Relaxed surfaces of SiHf3O8 (I-42m)

Miller indices refer to the conventional cell with roughly a = 4.9 Å, c = 10.4 Å. A slab's termination, or an adsorbate's site, needn't be the most stable one. Unless it was free, the lattice is the bulk crystal's, which may come from another functional.

A (001) slab (6 Hf, 16 O and 2 Si atoms), relaxed in r2SCAN with the first 8 atoms held:
24
Lattice="4.9343 0 0 0 4.9343 0 0 0 24.5986" pbc="T T F"
Hf 2.467 0 10.974
Hf 0 2.467 10.974
O 0.937 0.937 11.896
O 3.997 3.997 11.896
O 3.467 1.467 12.703
O 1.467 3.467 12.703
Hf 0 0 13.575
Si 2.467 2.467 13.575
O 3.853 1.081 7.566
O 1.081 3.853 7.566
Si 0 0 8.229
Hf 2.467 2.467 8.426
O 1.023 1.023 9.12
O 3.912 3.912 9.12
O 3.388 1.547 10.101
O 1.547 3.388 10.101
O 1.459 1.459 14.421
O 3.475 3.475 14.421
O 3.978 0.957 15.29
O 0.957 3.978 15.29
Hf 2.467 0 16.167
Hf 0 2.467 16.167
O 1.342 1.342 17.119
O 3.592 3.592 17.119

A (100) slab (15 Hf, 40 O and 5 Si atoms), relaxed in r2SCAN:
60
Lattice="4.9343 0 0 0 10.4055 0 0 0 26.8681" pbc="T T F"
O 1.154 5.879 7.4
O 3.592 3.569 7.504
O 4.031 0.612 7.604
O 0.873 8.841 7.622
Hf 2.72 2.01 8.329
Hf 1.972 7.316 8.43
Si 0.103 10.028 8.429
Hf 4.828 4.773 8.473
O 3.893 6.725 9.019
O 1.335 0.495 9.15
O 0.988 3.189 9.204
O 4.082 9.386 9.642
O 3.539 1.568 10.015
O 1.35 5.871 9.962
O 3.563 4.242 10.127
O 1.561 8.388 10.143
Hf 4.734 7.61 10.789
Hf 2.536 10.245 10.928
Hf 4.927 2.606 11.021
Si 2.427 5.086 10.956
O 1.593 1.63 11.761
O 1.395 4.238 11.934
O 3.382 6.072 11.872
O 3.487 8.676 11.956
O 4.044 0.833 12.353
O 0.85 6.838 12.431
O 3.926 3.504 12.545
O 1.141 9.514 12.491
Si 0.084 0.007 13.407
Hf 2.33 2.576 13.438
Hf 4.848 5.209 13.407
Hf 2.33 7.842 13.376
O 1.141 0.905 14.324
O 3.926 6.915 14.27
O 0.85 3.58 14.384
O 4.044 9.586 14.462
O 3.487 1.743 14.858
O 3.382 4.347 14.943
O 1.395 6.181 14.88
O 1.593 8.789 15.054
Hf 4.927 7.813 15.794
Hf 2.536 0.173 15.887
Si 2.427 5.333 15.858
Hf 4.734 2.809 16.026
O 1.561 2.031 16.671
O 3.563 6.177 16.688
O 3.539 8.85 16.799
O 1.35 4.547 16.852
O 4.082 1.033 17.173
O 0.988 7.23 17.61
O 1.335 9.923 17.664
O 3.893 3.693 17.795
Hf 4.828 5.646 18.342
Si 0.103 0.391 18.385
Hf 1.972 3.103 18.384
Hf 2.72 8.409 18.486
O 0.873 1.578 19.193
O 4.031 9.807 19.21
O 3.592 6.85 19.31
O 1.154 4.54 19.415

A (103) slab (12 Hf, 32 O and 4 Si atoms), relaxed in r2SCAN with the first 18 atoms held:
48
Lattice="4.9343 0 0 -2.4672 9.0471 0 0 0 25.9951" pbc="T T F"
O 1.53 8.201 10.97
O 3.405 2.233 11.06
Hf 2.467 0.451 11.186
O 1 5.668 11.765
Hf 2.467 3.965 11.895
O 1 2.263 12.025
Hf 2.467 7.48 12.605
O -1.53 5.698 12.73
O -0.937 8.777 12.82
O 3.935 0.628 13.175
Si 0 1.947 13.314
O 3.935 3.267 13.453
O 1.53 4.164 13.808
O 0.937 7.243 13.898
Hf 0 5.461 14.023
O 1 1.631 14.603
Hf 0 8.976 14.733
O -1.467 7.274 14.863
O -1.401 8.806 7.509
O 1.624 2.453 7.914
O 3.097 6.236 7.929
O -0.83 3.406 8.116
Si 1.912 0.902 8.223
Hf 2.522 4.465 8.447
O 3.387 0.466 8.789
Hf 2.442 7.81 8.948
O 0.983 6.241 9.176
O 1.031 0.798 9.741
Hf -0.034 2.62 9.679
O 1.484 3.828 10.073
O -1.063 4.72 10.306
Si 0.015 6.005 10.453
O -1.018 7.324 10.535
Hf 2.426 3.353 15.421
O -0.926 4.635 15.618
O 3.449 1.585 15.677
O 1.517 5.519 15.949
Si 2.507 6.83 16.14
O 1.335 8.015 16.321
O 1.445 0.175 16.83
O 1.229 3.133 16.971
Hf -0.16 1.544 17.21
O -1.393 6.581 17.367
Hf 0.014 4.82 17.471
O 3.926 3.236 18.001
Hf 0.201 8.063 18.02
O 3.934 0.395 18.603
O 0.752 6.269 18.64

A (105) slab (18 Hf, 48 O and 6 Si atoms), relaxed in r2SCAN with the first 27 atoms held:
72
Lattice="4.9343 0 0 -2.4672 13.3881 0 0 0 26.6962" pbc="T T F"
O 3.405 7.833 11.335
O 3.935 5.304 11.526
Hf 2.467 9.601 11.59
O 1 0.079 11.836
Hf 2.467 1.77 12.07
O 1.53 6.106 12.064
O -0.937 10.823 12.076
O 1 3.462 12.303
Hf 0 7.328 12.549
O 1.467 11.625 12.613
O 0.937 9.096 12.804
Si 2.467 12.885 13.028
O 3.405 3.287 13.253
O 3.935 0.757 13.444
Hf 2.467 5.055 13.508
O -1.467 8.921 13.754
O 1.53 1.559 13.981
O -0.937 6.277 13.993
Hf 0 10.612 13.987
O -1.467 12.303 14.221
Hf 0 2.781 14.467
O 1.467 7.079 14.531
O 0.937 4.549 14.722
Si 2.467 8.339 14.946
O 0.937 12.128 15.17
Hf 2.467 0.508 15.425
O 1.467 9.599 15.361
O 1.2 3.826 7.352
O 0.913 9.415 8.011
O 3.813 1.866 8.101
Hf 0.236 5.365 8.109
O 1.637 6.617 8.3
Hf 2.156 10.924 8.538
O 1.031 12.489 8.576
Hf 2.424 3.09 8.728
O -0.821 7.275 8.794
O 3.421 4.809 8.944
Si 0.026 8.634 9.151
O -1.509 12.496 9.219
Hf 4.666 0.766 9.479
O -1.145 9.81 9.543
O 0.965 4.607 9.922
O 1.412 1.887 9.976
Hf 2.534 6.431 10.081
O 1.405 10.713 10.306
O 1.046 8.138 10.382
Hf -0.149 12.022 10.604
O 3.864 2.797 10.695
O 3.38 0.295 10.923
Si -0.045 4.03 11.144
O 3.531 4.211 15.663
O 4.063 1.607 15.849
O -0.959 10.32 15.91
Hf 0.067 6.004 16.003
O 3.415 7.748 16.184
Hf 2.367 11.361 16.451
O 1.446 2.548 16.599
O -1.503 13.26 16.742
Si 2.563 3.799 16.948
O 0.902 7.646 17.19
O 1.628 5.107 17.263
Hf -0.137 9.414 17.539
O 3.309 0.045 17.738
O -0.875 5.734 17.73
Hf -0.17 1.611 17.761
O 1.502 10.421 17.881
Hf 2.656 7.012 17.98
O 3.497 3.078 18.102
Si -0.654 12.945 18.218
O -0.969 11.391 18.312
O -1.299 8.451 18.835
O 1.045 0.677 19.098
